Relaxed structures: HfBr2I2

One point defect at a time was put into HfBr2I2: Br vacancy; Hf vacancy. The perfect cell has 30 atoms. Its lattice was held, and the atoms relaxed.

HfBr2I2 (P2/c), relaxed in r2SCAN+D3(BJ):
{"group": "P2/c", "cell": {"a": 7.097, "b": 7.924, "c": 6.995, "beta": 109.42}, "sites": [["Br", "4g", 0.2572, 0.3674, 0.5287], ["Hf", "2f", 0.5, 0.1674, 0.75], ["I", "4g", 0.2614, 0.1214, 0.004]]}

HfBr2I2 (started in P2/c), relaxed in rVV10 (doubtful: it relaxed to a cell whose proportions differ from the given one's by over 8%):
{"group": "P-1", "cell": {"a": 6.996, "b": 7.033, "c": 7.873, "alpha": 89.99, "beta": 89.99, "gamma": 70.25}, "sites": [["Br", "2i", 0.0214, 0.2496, 0.6259], ["Br", "2i", 0.4785, 0.7505, 0.6259], ["Hf", "2i", 0.25, 0.0001, 0.8275], ["I", "2i", 0.0043, 0.244, 0.1242], ["I", "2i", 0.4957, 0.756, 0.1242]]}

A neutral Br vacancy in HfBr2I2 (P2/c), 30-atom cell, spin-polarized, relaxed in r2SCAN+D3(BJ):
29
Lattice="-2.1932 7.9243 6.6421 -7.0953 -7.9243 0.1419 4.9022 -7.9243 6.5001" pbc="T T T"
Hf -0.708 0.734 1.203
Br 0.67 -4.984 3.099
I 0.669 -0.797 3.258
I -2.664 1.002 3.33
I -2.797 -6.905 3.393
Br -2.821 -2.879 3.51
Hf -1.713 -9.222 4.993
Hf -1.653 -1.265 4.968
Br -0.343 -2.854 6.341
Br -0.522 -10.87 6.402
I 2.899 -9.234 6.432
I -0.5 -6.973 6.601
I -0.467 0.988 6.61
I -3.924 -8.855 6.736
Br -7.564 -2.813 6.713
I -3.881 -0.963 6.683
Br 3.263 -5.101 6.772
I -7.493 1.041 6.777
Br -3.968 2.86 6.819
Br -3.934 -5.01 6.946
Hf -2.726 1.329 8.312
Hf -2.704 -6.608 8.396
Br -1.439 -4.998 9.774
I -1.608 -8.886 9.945
I -1.637 -0.97 9.896
Br 2.164 -2.83 10.025
I -4.992 -6.88 10.099
Br -5.149 -2.847 10.166
Hf -3.879 -9.116 11.78

A neutral Br vacancy in HfBr2I2 (P2/c), 30-atom cell, spin-polarized, relaxed in rVV10 (doubtful: it relaxed to a cell whose proportions differ from the given one's by over 8%):
29
Lattice="-2.201 7.8731 6.6404 -7.0315 -7.8743 0.1728 4.8275 -7.873 6.468" pbc="T T T"
Hf -0.727 0.773 1.206
Br 0.68 -4.886 3.139
I 0.678 -0.801 3.255
I -2.824 -6.83 3.408
I -2.683 1.048 3.36
Br -2.857 -2.899 3.467
Hf -1.726 -9.2 4.993
Hf -1.67 -1.292 4.973
Br -0.529 -10.852 6.447
I 2.825 -9.206 6.425
Br -0.349 -2.896 6.374
I -0.483 -6.901 6.587
I -0.445 1.001 6.609
I -3.957 -8.828 6.747
Br 3.141 -5.004 6.703
I -3.917 -0.981 6.701
Br -7.464 -2.853 6.764
I -7.424 1.065 6.8
Br -3.984 2.872 6.768
Br -3.957 -4.932 6.904
Hf -2.727 1.359 8.318
Hf -2.71 -6.529 8.395
Br -1.435 -4.91 9.81
I -1.582 -8.858 9.921
I -1.623 -0.986 9.886
Br 2.072 -2.861 9.955
I -5.025 -6.821 10.105
Br -5.169 -2.881 10.119
Hf -3.873 -9.097 11.771

A neutral Hf vacancy in HfBr2I2 (P2/c), 30-atom cell, relaxed in r2SCAN+D3(BJ):
29
Lattice="-2.1932 7.9243 6.6421 -7.0953 -7.9243 0.1419 4.9022 -7.9243 6.5001" pbc="T T T"
Hf -0.493 1.328 1.645
Br -0.688 -4.373 2.009
I 0.673 -1.036 3.071
Br -6.375 -5 3.21
I -2.681 0.912 3.441
I -2.983 -7.098 3.493
Br -3.289 -2.546 4.518
Hf -1.942 -9.188 4.965
Hf -1.208 -1.128 5.15
Br 0.074 -3.071 6.025
Br -0.367 -10.688 6.265
I 3.213 -8.892 6.507
I -0.51 -6.959 6.519
Br -7.354 -2.853 6.529
I -0.302 0.967 6.594
Br 3.122 -5.06 6.713
I -7.536 1 6.707
Br -4.068 -5.181 6.849
Br -3.999 2.805 6.793
I -3.913 -9.038 6.927
I -3.116 -1.571 7.388
Hf -2.706 -6.635 8.291
Br -1.506 -4.951 9.654
I -1.762 -0.965 9.736
I -1.513 -8.814 9.934
I -4.956 -6.97 10.054
Br 2.115 -2.933 10.065
Br -5.204 -3.063 10.279
Hf -3.779 -9.23 11.627

A neutral Hf vacancy in HfBr2I2 (P2/c), 30-atom cell, relaxed in rVV10:
29
Lattice="-2.201 7.8731 6.6404 -7.0315 -7.8743 0.1728 4.8275 -7.873 6.468" pbc="T T T"
Hf -0.511 1.307 1.649
Br -0.788 -4.151 1.884
I 0.655 -1.171 3.077
Br -6.297 -4.985 3.288
I -2.726 0.918 3.442
I -2.973 -6.985 3.513
Br -3.217 -2.648 4.374
Hf -1.926 -9.139 4.967
Hf -1.232 -1.167 5.206
Br -0.351 -10.665 6.296
Br 0.024 -3.05 6.289
I 3.086 -8.851 6.426
I -0.46 -6.874 6.522
Br 3.088 -4.983 6.638
Br -7.262 -2.907 6.569
I -0.328 1.028 6.578
Br -4.083 2.682 6.706
Br -4.05 -5.072 6.846
I -7.444 0.955 6.76
I -3.922 -8.971 6.936
I -3.283 -1.435 7.358
Hf -2.679 -6.541 8.313
Br -1.469 -4.875 9.744
I -1.742 -0.911 9.722
I -1.484 -8.795 9.922
Br 2.023 -2.982 9.984
I -4.975 -6.905 10.064
Br -5.21 -3.07 10.239
Hf -3.784 -9.228 11.606
